Relaxed point defects in Ga2Se5 (C2)

Each is one defect in a periodic cell, named by the atoms that it adds and removes. Nearby atoms may have rearranged, and its site needn't be the most stable one. Unless it was free, the lattice is the bulk crystal's, which may come from another functional.

Se in place of one Ga atom (Ga15Se41, charge +1), loosely relaxed in r2SCAN+rVV10:
56
Lattice="5.3325 -7.6637 -7.3886 -5.3325 -7.6637 7.3886 -12.4321 0 -0.0427" pbc="T T T"
Se 3.073 -7.693 -6.473
Se -7.813 -7.677 -4.946
Se 1.014 -5.759 -4.452
Ga -1.492 -9.584 -4.434
Se 1.005 -9.647 -4.438
Se -4.819 -7.695 -4.436
Ga -1.482 -5.784 -4.44
Se -8.038 -9.571 -3.054
Ga -5.525 -9.524 -3.057
Ga 0.57 -11.535 -2.951
Se -8.043 -5.795 -3.024
Ga -5.531 -5.849 -3.048
Ga 0.589 -3.856 -2.98
Se -1.894 -11.519 -2.928
Se -1.768 -7.693 -2.894
Ga 0.687 -7.689 -2.95
Se -1.871 -3.859 -2.946
Se -4.519 -13.466 -0.866
Se -4.561 -9.634 -0.905
Se -10.671 -7.777 -0.887
Se -4.561 -5.797 -0.89
Se -10.763 -3.792 -0.903
Se -4.525 -2.025 -0.877
Se -10.846 -11.629 -0.835
Se -12.094 -1.938 -0.22
Se -6.262 -11.183 -0.063
Se -12.321 -9.351 -0.061
Se -6.202 -15.049 -0.006
Se -6.228 -7.369 -0.036
Se -6.24 -3.573 -0.014
Se -0.145 -13.082 0.064
Se -0.216 -5.722 0.132
Se -7.945 -9.639 0.839
Se -7.889 -13.492 0.861
Se -1.74 -11.47 0.929
Se -1.629 -7.673 0.872
Se -7.927 -5.809 0.854
Se -1.724 -4 0.898
Se -7.897 -1.975 0.868
Se -10.559 -11.521 2.892
Ga -6.861 -9.601 2.918
Se -4.366 -9.606 2.923
Se -10.553 -7.68 2.922
Ga -6.863 -5.765 2.945
Se -4.373 -5.785 2.947
Ga -13.019 -3.874 2.92
Se -10.548 -3.868 2.891
Ga -13.022 -11.48 2.954
Ga -13.015 -7.679 2.988
Ga -10.907 -9.608 4.418
Se -7.212 -7.705 4.449
Ga -4.735 -7.691 4.449
Ga -10.903 -5.746 4.427
Se -13.399 -9.59 4.462
Se -13.401 -5.766 4.459
Se -16.033 -7.761 6.474

Se in place of one Ga atom (Ga15Se41, charge +3), loosely relaxed in r2SCAN+rVV10:
56
Lattice="5.3325 -7.6637 -7.3886 -5.3325 -7.6637 7.3886 -12.4321 0 -0.0427" pbc="T T T"
Se -7.413 -6.746 -4.866
Se -8.923 -8.528 -4.739
Se 0.757 -9.648 -4.579
Se 0.958 -5.774 -4.56
Ga -1.539 -5.71 -4.609
Ga -1.725 -9.629 -4.515
Se -5.158 -7.5 -4.379
Ga 0.505 -7.691 -3.097
Se -2.03 -7.626 -3.111
Ga 0.573 -3.848 -3.087
Se -1.94 -11.538 -2.954
Ga 0.53 -11.519 -3.027
Ga -5.611 -9.568 -3.002
Se -1.888 -3.843 -3.04
Se -8.135 -9.738 -2.845
Se -7.829 -5.525 -2.791
Ga -5.323 -5.419 -2.815
Se -10.78 -7.631 -1.076
Se -10.702 -11.519 -1.018
Se -10.851 -3.763 -0.964
Se -4.488 -13.444 -0.879
Se -4.551 -9.519 -0.934
Se -4.525 -1.874 -0.831
Se -4.393 -5.772 -0.726
Se -11.966 -13.465 -0.451
Se -6.077 -15.135 -0.132
Se -6.432 -11.27 -0.079
Se -6.085 -7.464 -0.115
Se 0.068 -6.033 -0.128
Se -6.388 -3.66 -0.004
Se -0.092 -2.357 -0.006
Se -0.216 -9.681 0.103
Se -7.923 -13.344 0.692
Se -8.004 -1.982 0.724
Se -7.955 -9.555 0.775
Se -1.635 -7.7 0.826
Se -7.893 -5.744 0.79
Se -1.705 -3.898 0.897
Se -1.694 -11.406 0.974
Se -4.371 -9.619 2.793
Se -10.486 -7.6 2.84
Se -10.461 -11.347 2.901
Ga -6.858 -9.556 2.867
Ga -12.954 -7.626 2.895
Ga -6.856 -5.77 2.896
Se -4.359 -5.739 2.87
Ga -13.007 -4.006 2.928
Se -10.569 -3.784 2.858
Ga -12.947 -11.255 2.958
Ga -4.691 -7.716 4.305
Ga -10.834 -9.422 4.442
Se -7.167 -7.679 4.414
Ga -10.845 -5.716 4.401
Se -13.345 -9.439 4.47
Se -13.35 -5.81 4.459
Se -15.911 -7.647 6.292

Se in place of one Ga atom (Ga15Se41, charge -1), loosely relaxed in r2SCAN+rVV10:
56
Lattice="5.3325 -7.6637 -7.3886 -5.3325 -7.6637 7.3886 -12.4321 0 -0.0427" pbc="T T T"
Se 3.515 -7.812 -6.644
Se 0.957 -9.647 -4.518
Se 0.953 -5.732 -4.525
Ga -1.522 -9.575 -4.422
Se -4.955 -7.734 -4.411
Ga -1.521 -5.778 -4.42
Se -8.465 -7.715 -4.327
Ga -5.588 -5.872 -3.063
Ga 0.621 -11.522 -2.982
Ga -5.658 -9.529 -3.039
Ga 0.771 -7.678 -3.042
Ga 0.625 -3.845 -2.974
Se -1.859 -11.529 -2.924
Se -1.725 -7.684 -2.889
Se -8.021 -5.547 -2.867
Se -1.855 -3.848 -2.915
Se -8.115 -9.899 -2.837
Se -10.645 -7.75 -0.957
Se -4.56 -13.498 -0.869
Se -10.715 -11.631 -0.945
Se -4.592 -9.661 -0.91
Se -4.572 -5.791 -0.9
Se -10.71 -3.894 -0.94
Se -4.559 -2.006 -0.866
Se -12.349 -9.288 -0.073
Se -12.359 -5.474 -0.085
Se -6.268 -15.062 0.005
Se -12.411 -13.132 -0.035
Se -6.232 -11.212 0.018
Se -6.224 -7.373 -0.047
Se -6.252 -3.578 -0.018
Se -12.401 -1.579 -0.005
Se -1.648 -11.543 0.849
Se -1.618 -7.754 0.821
Se -1.644 -3.95 0.847
Se -7.942 -13.503 0.886
Se -7.922 -9.652 0.875
Se -7.933 -5.82 0.866
Se -7.933 -1.988 0.884
Ga -12.992 -11.471 2.891
Se -10.524 -11.524 2.889
Se -4.362 -9.591 2.912
Ga -12.996 -7.694 2.879
Se -10.513 -7.705 2.911
Ga -6.846 -5.761 2.941
Se -4.365 -5.79 2.9
Ga -13.013 -3.924 2.895
Se -10.542 -3.879 2.9
Ga -6.841 -9.597 2.953
Se -13.397 -9.575 4.389
Ga -10.91 -9.623 4.407
Ga -4.702 -7.677 4.439
Se -13.402 -5.837 4.395
Ga -10.913 -5.769 4.408
Se -7.185 -7.684 4.462
Se -16.048 -7.72 6.481

Se in place of one Ga atom (Ga15Se41, charge -3), loosely relaxed in r2SCAN+rVV10:
56
Lattice="5.3325 -7.6637 -7.3886 -5.3325 -7.6637 7.3886 -12.4321 0 -0.0427" pbc="T T T"
Se 3.32 -7.923 -6.969
Se -8.554 -7.013 -4.899
Se 0.982 -9.609 -4.585
Se 0.756 -5.661 -4.559
Se -5.103 -7.715 -4.49
Ga -1.465 -9.391 -4.241
Ga -1.641 -5.896 -4.196
Ga 1.938 -7.576 -3.53
Ga -5.82 -9.462 -3.063
Ga 0.706 -11.433 -2.972
Ga -5.6 -5.917 -3.015
Ga 0.582 -3.84 -2.957
Se -1.769 -11.48 -2.863
Se -8.196 -9.84 -2.828
Se -1.896 -3.806 -2.843
Se -1.901 -7.698 -2.679
Se -7.925 -5.512 -2.538
Se -10.458 -7.722 -1.179
Se -4.642 -9.638 -0.974
Se -10.588 -3.902 -1.03
Se -4.602 -13.462 -0.881
Se -10.617 -11.631 -0.945
Se -4.55 -5.797 -0.856
Se -4.616 -1.968 -0.859
Se -11.814 -5.898 -0.446
Se -12.009 -13.498 -0.309
Se -6.256 -11.183 0.009
Se -6.212 -7.337 0.014
Se -6.301 -14.997 0.077
Se -6.271 -3.502 0.078
Se -0.369 -9.658 0.214
Se -0.521 -2.083 0.15
Se -1.676 -7.71 0.844
Se -7.95 -9.652 0.88
Se -7.926 -5.784 0.938
Se -1.708 -4.026 0.898
Se -7.959 -13.477 1.017
Se -1.631 -11.529 1.008
Se -7.9 -1.937 1.041
Se -10.543 -11.539 2.92
Se -4.393 -9.588 2.901
Ga -13.019 -7.691 2.874
Se -10.524 -7.711 2.902
Se -4.33 -5.746 2.931
Se -10.624 -3.851 2.886
Ga -6.869 -9.604 2.955
Ga -6.804 -5.683 2.979
Ga -13.114 -3.887 2.982
Ga -13.024 -11.608 3.094
Ga -10.947 -9.627 4.406
Se -13.424 -9.541 4.402
Se -7.177 -7.655 4.427
Ga -4.701 -7.692 4.407
Se -13.409 -5.862 4.423
Ga -10.947 -5.745 4.381
Se -16.001 -7.71 6.407

Se in place of one Ga atom (Ga15Se41, charge -5), loosely relaxed in r2SCAN+rVV10:
56
Lattice="5.3325 -7.6637 -7.3886 -5.3325 -7.6637 7.3886 -12.4321 0 -0.0427" pbc="T T T"
Se -1.06 -7.631 -7.316
Se 3.336 -7.88 -6.953
Se -8.542 -6.998 -4.845
Se 0.936 -9.568 -4.614
Se 0.717 -5.623 -4.62
Ga -1.538 -9.335 -4.255
Se -5.124 -7.722 -4.256
Ga -1.701 -5.86 -4.204
Ga 1.863 -7.522 -3.576
Ga -5.842 -9.619 -3.053
Ga 0.689 -11.392 -2.998
Ga 0.581 -3.777 -3.035
Se -1.775 -11.457 -2.903
Se -1.867 -3.712 -2.905
Se -8.252 -9.862 -2.811
Se -1.808 -7.638 -2.648
Se -7.958 -5.56 -2.457
Ga -5.729 -6.47 -2.347
Se -10.509 -7.688 -1.223
Se -10.603 -3.865 -1.091
Se -10.628 -11.613 -0.971
Se -4.714 -10.085 -0.973
Se -4.668 -13.442 -0.89
Se -4.696 -1.71 -0.879
Se -4.48 -5.081 -0.84
Se -11.827 -5.842 -0.495
Se -4.951 -7.696 -0.396
Se -12.033 -13.474 -0.335
Se -6.357 -3.773 0.141
Se -6.584 -11.479 0.153
Se -0.531 -2.049 0.187
Se -0.394 -9.676 0.254
Se -7.961 -9.575 0.798
Se -1.671 -7.709 0.866
Se -7.88 -5.591 0.875
Se -1.755 -3.976 0.918
Se -8.141 -13.519 1.116
Se -1.569 -11.569 1.124
Se -8.027 -1.721 1.084
Ga -6.87 -9.55 2.837
Se -4.376 -9.538 2.818
Se -10.697 -3.882 2.829
Se -10.461 -11.415 2.898
Ga -12.999 -7.722 2.883
Se -10.518 -7.641 2.853
Se -4.313 -5.699 2.897
Ga -6.805 -5.643 2.901
Ga -13.17 -3.92 3.011
Ga -12.807 -11.677 3.175
Ga -4.713 -7.655 4.336
Se -13.412 -9.567 4.395
Ga -10.897 -9.602 4.359
Se -7.177 -7.609 4.36
Se -13.434 -5.895 4.429
Ga -10.951 -5.767 4.388
Se -16.028 -7.702 6.351

Se in place of one Ga atom (Ga15Se41, charge +2, atomic moments summing to 0.7 μB), loosely relaxed in r2SCAN+rVV10:
56
Lattice="5.3325 -7.6637 -7.3886 -5.3325 -7.6637 7.3886 -12.4321 0 -0.0427" pbc="T T T"
Se -7.723 -6.675 -5.041
Se -8.95 -8.561 -4.777
Se 0.693 -9.644 -4.592
Se 0.943 -5.753 -4.556
Ga -1.548 -5.72 -4.54
Ga -1.757 -9.601 -4.447
Se -5 -7.565 -4.441
Ga -5.543 -9.488 -3.082
Ga 0.547 -7.695 -3.084
Ga 0.578 -3.832 -3.084
Ga 0.506 -11.511 -3.049
Se -1.941 -7.617 -2.993
Se -1.882 -3.823 -2.999
Se -1.962 -11.556 -2.923
Se -8.058 -9.752 -2.886
Ga -5.415 -5.641 -2.946
Se -7.957 -5.54 -2.927
Se -10.677 -11.481 -1.069
Se -10.684 -7.622 -1.088
Se -10.812 -3.709 -0.978
Se -4.59 -9.534 -0.936
Se -4.496 -13.463 -0.838
Se -4.499 -5.743 -0.799
Se -4.548 -1.905 -0.796
Se -11.953 -13.401 -0.44
Se -6.13 -15.12 -0.075
Se -6.383 -11.255 -0.062
Se -6.145 -7.445 -0.122
Se -12.263 -6.029 -0.15
Se -6.402 -3.626 0.023
Se -0.073 -2.354 0.026
Se -0.147 -9.641 0.066
Se -7.922 -13.373 0.754
Se -7.958 -9.587 0.794
Se -1.562 -7.662 0.822
Se -7.935 -5.746 0.797
Se -8.032 -1.957 0.788
Se -1.661 -11.34 0.921
Se -1.652 -3.941 0.902
Se -4.371 -9.594 2.798
Se -10.476 -11.393 2.914
Ga -12.941 -11.247 2.932
Ga -6.861 -9.559 2.879
Ga -12.92 -7.631 2.919
Se -10.459 -7.638 2.889
Ga -6.886 -5.764 2.896
Se -4.387 -5.742 2.859
Ga -12.957 -4.011 2.939
Se -10.525 -3.824 2.875
Ga -4.7 -7.703 4.322
Se -7.174 -7.676 4.424
Ga -10.823 -5.728 4.43
Ga -10.833 -9.492 4.467
Se -13.35 -9.448 4.467
Se -13.331 -5.815 4.472
Se -15.928 -7.617 6.314

Se in place of one Ga atom (Ga15Se41, charge -2, atomic moments summing to 0.7 μB), loosely relaxed in r2SCAN+rVV10:
56
Lattice="5.3325 -7.6637 -7.3886 -5.3325 -7.6637 7.3886 -12.4321 0 -0.0427" pbc="T T T"
Se 3.386 -7.952 -6.941
Se -8.481 -7.015 -4.858
Se 0.965 -9.614 -4.532
Se 0.814 -5.732 -4.513
Se -5.284 -7.646 -4.431
Ga -1.487 -9.447 -4.291
Ga -1.618 -5.878 -4.256
Ga 1.997 -7.631 -3.465
Ga 0.706 -11.47 -2.952
Ga -5.858 -9.494 -2.999
Ga 0.619 -3.853 -2.966
Se -1.773 -11.496 -2.87
Se -2.245 -7.712 -2.866
Ga -5.659 -5.787 -2.935
Se -1.857 -3.837 -2.867
Se -8.231 -9.833 -2.817
Se -7.987 -5.437 -2.512
Se -10.468 -7.727 -1.117
Se -4.63 -9.637 -0.961
Se -10.614 -3.927 -0.995
Se -4.551 -13.465 -0.903
Se -10.607 -11.67 -0.927
Se -4.569 -1.97 -0.895
Se -4.524 -5.787 -0.839
Se -11.86 -5.907 -0.465
Se -11.984 -13.514 -0.314
Se -6.252 -15.01 0.027
Se -6.214 -11.206 0.024
Se -6.204 -7.32 0.036
Se -6.223 -3.508 0.034
Se -0.402 -9.652 0.217
Se -0.481 -2.091 0.164
Se -1.702 -7.739 0.83
Se -7.927 -9.673 0.87
Se -7.901 -5.771 0.935
Se -1.717 -4.003 0.91
Se -7.912 -13.486 0.958
Se -1.66 -11.516 1.011
Se -7.865 -1.945 0.97
Se -10.566 -11.515 2.927
Ga -6.844 -9.618 2.942
Se -4.37 -9.613 2.879
Ga -13.021 -7.661 2.855
Se -10.528 -7.674 2.877
Se -4.315 -5.768 2.938
Se -10.629 -3.799 2.903
Ga -6.792 -5.708 2.991
Ga -13.124 -3.89 2.987
Ga -13.057 -11.535 3.094
Ga -10.943 -9.575 4.389
Se -13.421 -9.488 4.412
Se -7.157 -7.685 4.435
Ga -4.678 -7.721 4.397
Se -13.396 -5.851 4.434
Ga -10.934 -5.724 4.379
Se -15.976 -7.722 6.404

Se in place of one Ga atom (Ga15Se41, charge -4, atomic moments summing to 0.7 μB), loosely relaxed in r2SCAN+rVV10:
56
Lattice="5.3325 -7.6637 -7.3886 -5.3325 -7.6637 7.3886 -12.4321 0 -0.0427" pbc="T T T"
Se 3.327 -7.887 -6.944
Se -8.528 -6.993 -4.857
Se 0.957 -9.583 -4.579
Se 0.748 -5.639 -4.585
Se -5.09 -7.681 -4.359
Ga -1.503 -9.347 -4.225
Ga -1.661 -5.872 -4.169
Ga 1.908 -7.547 -3.543
Ga -5.795 -9.561 -3.092
Ga 0.709 -11.406 -2.974
Ga 0.594 -3.789 -3.018
Se -1.763 -11.46 -2.882
Se -1.868 -3.736 -2.874
Se -8.185 -9.827 -2.806
Ga -5.659 -6.131 -2.666
Se -1.884 -7.65 -2.634
Se -7.975 -5.535 -2.469
Se -10.492 -7.676 -1.187
Se -10.604 -3.867 -1.062
Se -4.65 -9.883 -1.008
Se -4.574 -13.417 -0.942
Se -10.618 -11.629 -0.948
Se -4.404 -5.254 -0.856
Se -4.615 -1.813 -0.925
Se -11.842 -5.833 -0.497
Se -5.475 -7.729 -0.394
Se -12.032 -13.467 -0.337
Se -6.375 -3.781 0.204
Se -0.527 -2.031 0.205
Se -6.672 -11.553 0.255
Se -0.433 -9.639 0.27
Se -8.044 -9.663 0.876
Se -1.73 -7.708 0.873
Se -7.857 -5.631 0.893
Se -1.758 -3.963 0.935
Se -8.054 -13.475 1.096
Se -1.647 -11.543 1.082
Se -7.898 -1.789 1.052
Se -4.402 -9.553 2.822
Se -10.663 -3.864 2.816
Ga -6.887 -9.57 2.889
Ga -13.044 -7.695 2.889
Se -10.559 -7.681 2.858
Ga -6.793 -5.657 2.942
Se -4.306 -5.711 2.915
Se -10.555 -11.547 2.951
Ga -13.145 -3.887 3.014
Ga -12.963 -11.646 3.146
Ga -10.948 -9.645 4.343
Ga -4.704 -7.666 4.349
Se -13.44 -9.542 4.414
Se -7.176 -7.622 4.389
Se -13.415 -5.865 4.438
Ga -10.94 -5.745 4.36
Se -16.024 -7.69 6.37
Se -11.414 -7.664 7.318
